Tetragonal BaMgCo5P2 from first principles

This crystal was derived from BaMgPd5P2 (P4/mmm; itself a constructed crystal) by replacing Pd by Ni, then replacing Ni by Co.

Structure relaxed by PBEsol in the program GPAW. Relaxed separately: the machine-learned potential MACE-MPA-0.

Computing times, on virtual CPUs of a shared AMD EPYC server
Method | k-points | One run
PBEsol (GPAW) | 8×8×4 | 2.5 min on 8 CPUs
MACE-MPA-0 | n/a | under 1 s on 1 CPU
PBEsol+DMFT (w2dynamics) | 10×10×4 | not given
One run is the wall time to compute the 9-atom cell from scratch, at fixed geometry with those k-points, plus any analysis of its bands, orbitals and charges, which differs between methods. DMFT's k-points and times are for primitive cells, which can have fewer atoms, and one run covers its bands and all the iterations of its loop.

In a related crystal, the density of states at E_F still moved on a denser k-mesh. The formation energy's elemental references include orthorhombic P. The density of states is a broadened average over interpolated bands, and can be 20% or more from the value at the Fermi level itself. The spins were started parallel, and another order may lie lower.

The crystal is tetragonal (P4/mmm). Its primitive cell in POSCAR format:
BaMgCo5P2
1.0
2.7289 0 2.7289
2.7289 0 -2.7289
0 8.9668 0
Mg P Co Ba
1 2 5 1
Direct
0 0 0.5
0.5 0.5 0.211
0.5 0.5 0.789
0.5 0.5 0.5
0 0.5 0.318
0 0.5 0.682
0.5 0 0.318
0.5 0 0.682
0 0 0

Property | PBEsol | MACE-MPA-0
Formation energy (eV/atom) | −0.360 | −0.365
Spin moment per atom (μB) | 0.34 | n/a
Volume per atom (Å³) | 14.84 | 15.48
Bulk modulus (GPa) | n/a | 97
Density of states at E_F (states/eV per atom) | 1.12 | n/a

It has no band gap in PBEsol, and the states at the Fermi level are mainly Co d. The hybrid HSE06 in the program VASP has no result, as it failed a test of convergence. Dynamical mean-field theory (PBEsol+DMFT in w2dynamics; U = 7.3 eV and J = 0.88 eV on Co d; a static U of 2 eV on P p) describes the paramagnet at 600 K. Such results depend on U and J, and some true Mott insulators stay metals. The paramagnet is a metal whose quasiparticles are damped, so its mass enhancement is rough. It has a mass enhancement of 3.5 and unscreened d moments of up to 1.4 μB.

At 0 K, MACE-MPA-0 finds no imaginary vibration in a supercell of 36 atoms.